Relaxed surfaces of SbAsS3 (Pnma)

Miller indices refer to the conventional cell with roughly a = 11.1 Å, b = 3.7 Å, c = 12.4 Å. A slab's termination, or an adsorbate's site, needn't be the most stable one. Unless it was free, the lattice is the bulk crystal's, which may come from another functional.

A (001) slab (4 As, 12 S and 4 Sb atoms), relaxed in r2SCAN+rVV10:
20
Lattice="3.7097 0 0 0 11.2892 0 0 0 24.361" pbc="T T F"
S 2.782 7.7 7.17
As 0.927 6.211 7.882
S 0.927 10.577 7.869
S 2.782 4.22 8.684
Sb 2.782 9.432 9.087
Sb 0.927 1.99 9.701
S 0.927 6.924 9.984
As 2.782 5.097 10.748
S 2.782 0.698 10.829
S 0.927 3.596 11.63
S 0.927 9.241 12.731
S 2.782 6.343 13.532
As 2.782 10.742 13.613
S 0.927 1.279 14.377
Sb 0.927 7.635 14.66
Sb 2.782 3.788 15.274
S 2.782 9.865 15.677
As 0.927 0.566 16.479
S 0.927 4.932 16.492
S 2.782 2.055 17.191

A (103) slab (12 As, 36 S and 12 Sb atoms), relaxed in r2SCAN+rVV10:
60
Lattice="3.7097 0 0 0 35.7032 0 0 0 27.257" pbc="T T F"
S 0.927 0.455 7.605
S 2.782 33.051 7.764
S 2.782 22.313 8.589
As 2.782 1.747 8.704
As 0.927 20.619 8.724
S 2.782 18.592 8.785
Sb 0.927 15.947 9.014
Sb 0.927 34.082 9.046
S 2.782 14.36 9.485
S 0.927 3.423 9.972
S 0.927 24.755 10.278
S 2.782 0.485 10.521
S 2.782 8.296 10.691
S 0.927 11.308 10.844
As 2.782 18.624 11.023
S 0.927 20.611 10.952
Sb 2.782 23.197 10.954
S 0.927 16.902 11.312
As 0.927 2.05 11.738
Sb 2.782 5.376 11.682
As 2.782 12.467 12.087
Sb 0.927 9.158 12.166
S 2.782 33.019 12.195
As 0.927 31.363 12.433
S 2.782 29.281 12.615
Sb 0.927 26.677 12.692
S 2.782 3.191 13.003
S 0.927 6.153 13.18
S 0.927 13.973 13.454
S 2.782 25.2 13.478
S 2.782 11.021 13.803
S 0.927 35.497 13.779
S 2.782 18.841 14.077
S 0.927 21.804 14.254
S 0.927 31.417 14.642
Sb 2.782 34.021 14.565
As 2.782 29.335 14.824
Sb 2.782 15.836 15.091
S 0.927 27.679 15.062
As 0.927 12.527 15.17
As 2.782 22.944 15.519
Sb 0.927 19.619 15.575
S 2.782 8.093 15.945
As 0.927 6.37 16.234
Sb 0.927 1.798 16.303
S 2.782 4.384 16.305
S 2.782 13.687 16.413
S 0.927 16.698 16.566
S 0.927 24.51 16.736
S 2.782 0.239 16.979
S 2.782 21.571 17.285
S 0.927 10.634 17.772
Sb 2.782 9.047 18.243
Sb 2.782 26.616 18.211
As 2.782 4.375 18.533
S 0.927 6.402 18.472
As 0.927 23.247 18.553
S 0.927 2.682 18.668
S 0.927 27.647 19.493
S 2.782 24.539 19.652

A (102) slab (12 As, 36 S and 12 Sb atoms), relaxed in r2SCAN+rVV10 with the first 38 atoms held:
60
Lattice="3.7097 0 0 0 25.2486 0 0 0 31.7834" pbc="T T F"
Sb 0.927 6.698 12.193
S 2.782 9.214 12.377
As 0.927 11.196 12.541
S 2.782 12.908 12.508
As 0.927 17.502 12.553
S 2.782 24.024 12.628
S 2.782 5.069 12.665
Sb 2.782 20.837 12.951
S 0.927 1.71 13.222
S 2.782 18.501 13.943
Sb 0.927 24.623 14.214
S 0.927 15.142 14.501
S 0.927 21.436 14.538
As 2.782 2.709 14.612
As 2.782 9.016 14.624
S 0.927 7.304 14.657
S 0.927 10.998 14.788
Sb 2.782 13.513 14.972
S 2.782 1.029 16.117
S 0.927 4.029 16.101
Sb 0.927 16.794 17.246
S 2.782 19.309 17.43
As 0.927 2.349 17.606
As 0.927 21.291 17.594
S 2.782 23.003 17.561
S 2.782 8.871 17.68
S 2.782 15.165 17.718
Sb 2.782 5.684 18.004
S 0.927 11.805 18.275
S 2.782 3.348 18.996
Sb 0.927 9.47 19.267
S 0.927 6.282 19.59
S 0.927 25.237 19.553
As 2.782 12.804 19.665
S 0.927 17.399 19.71
As 2.782 19.111 19.677
S 0.927 21.093 19.841
Sb 2.782 23.608 20.025
Sb 0.927 21.789 7.256
S 2.782 24.395 7.321
As 0.927 1.184 7.466
S 2.782 2.871 7.486
S 2.782 20.152 7.528
S 2.782 13.549 7.897
S 0.927 16.641 8.252
Sb 0.927 14.361 9.327
S 0.927 5.149 9.424
As 2.782 17.733 9.557
As 2.782 24.214 9.55
S 0.927 0.929 9.681
S 0.927 22.46 9.651
Sb 2.782 3.541 9.935
S 0.927 19.164 11.036
S 2.782 16.167 11.167
S 0.927 14.176 21.063
S 2.782 11.203 21.235
As 0.927 12.686 22.704
Sb 2.782 16.084 22.797
S 2.782 13.837 23.955
S 0.927 16.941 24.201

A (101) slab (8 As, 24 S and 8 Sb atoms), relaxed in r2SCAN+rVV10:
40
Lattice="3.7097 0 0 0 15.9736 0 0 0 31.2467" pbc="T T F"
S 2.782 0.827 7.621
S 0.927 3.698 8.845
S 2.782 7.243 8.975
Sb 0.927 1.197 9.224
Sb 0.927 8.882 9.213
S 2.782 11.384 10.103
As 2.782 4.368 10.4
As 0.927 13.221 10.877
S 2.782 2.408 11.499
S 2.782 14.811 11.507
S 0.927 8.792 11.699
S 0.927 5.292 12.243
As 2.782 10.479 12.164
S 0.927 12.291 12.908
As 0.927 3.266 13.211
Sb 2.782 14.63 14.037
S 0.927 0.337 14.074
Sb 2.782 6.318 14.533
S 2.782 3.825 14.866
S 2.782 9.475 15.016
S 0.927 6.498 16.23
S 0.927 12.148 16.38
Sb 0.927 9.656 16.714
Sb 0.927 1.343 17.21
S 2.782 15.637 17.172
As 2.782 12.708 18.036
S 2.782 3.682 18.338
S 2.782 10.681 19.004
As 0.927 5.494 19.082
S 2.782 7.181 19.548
S 0.927 1.163 19.74
S 0.927 13.565 19.748
As 2.782 2.752 20.37
As 0.927 11.606 20.846
S 0.927 4.589 21.144
Sb 2.782 7.091 22.034
Sb 2.782 14.776 22.023
S 0.927 8.73 22.272
S 2.782 12.275 22.402
S 0.927 15.147 23.625
